Relaxed point defects in Nb3Ga2 (P4/mbm)

Each is one defect in a periodic cell, named by the atoms that it adds and removes. Nearby atoms may have rearranged, and its site needn't be the most stable one. Unless it was free, the lattice is the bulk crystal's, which may come from another functional.

Ag in place of one Nb atom (AgGa24Nb35), relaxed in r2SCAN:
60
Lattice="6.9039 6.9039 0 -6.9039 6.9039 0 0 0 10.534" pbc="T T T"
Ag 0 0 0
Ga 0.852 2.569 0
Nb -3.452 3.452 0
Nb 3.452 3.452 0
Ga -0.861 4.325 0
Ga 2.579 6.043 0
Ga -4.335 6.052 0
Nb 0 6.904 0
Ga -2.579 7.765 0
Ga 4.335 7.756 0
Ga 0.861 9.483 0
Ga -0.852 11.239 0
Nb -1.254 2.297 1.77
Nb 1.206 4.677 1.753
Nb 4.607 5.65 1.77
Nb -2.227 5.698 1.753
Nb 2.227 8.11 1.753
Nb -4.607 8.158 1.77
Nb -1.206 9.131 1.753
Nb 1.254 11.511 1.77
Nb 0 0 3.507
Ga 0.858 2.585 3.5
Nb -3.452 3.452 3.505
Nb 3.452 3.452 3.505
Ga -0.872 4.324 3.522
Ga -4.319 6.046 3.5
Ga 2.58 6.032 3.522
Nb 0 6.904 3.505
Ga -2.58 7.776 3.522
Ga 4.319 7.762 3.5
Ga 0.872 9.483 3.522
Ga -0.858 11.223 3.5
Nb -1.214 2.23 5.267
Nb 1.204 4.653 5.267
Nb -2.251 5.7 5.267
Nb 4.674 5.69 5.267
Nb -4.674 8.118 5.267
Nb 2.251 8.108 5.267
Nb -1.204 9.155 5.267
Nb 1.214 11.578 5.267
Nb 0 0 7.027
Ga 0.858 2.585 7.034
Nb -3.452 3.452 7.029
Nb 3.452 3.452 7.029
Ga -0.872 4.324 7.012
Ga -4.319 6.046 7.034
Ga 2.58 6.032 7.012
Nb 0 6.904 7.029
Ga -2.58 7.776 7.012
Ga 4.319 7.762 7.034
Ga 0.872 9.483 7.012
Ga -0.858 11.223 7.034
Nb -1.254 2.297 8.764
Nb 1.206 4.677 8.781
Nb 4.607 5.65 8.764
Nb -2.227 5.698 8.781
Nb 2.227 8.11 8.781
Nb -4.607 8.158 8.764
Nb -1.206 9.131 8.781
Nb 1.254 11.511 8.764
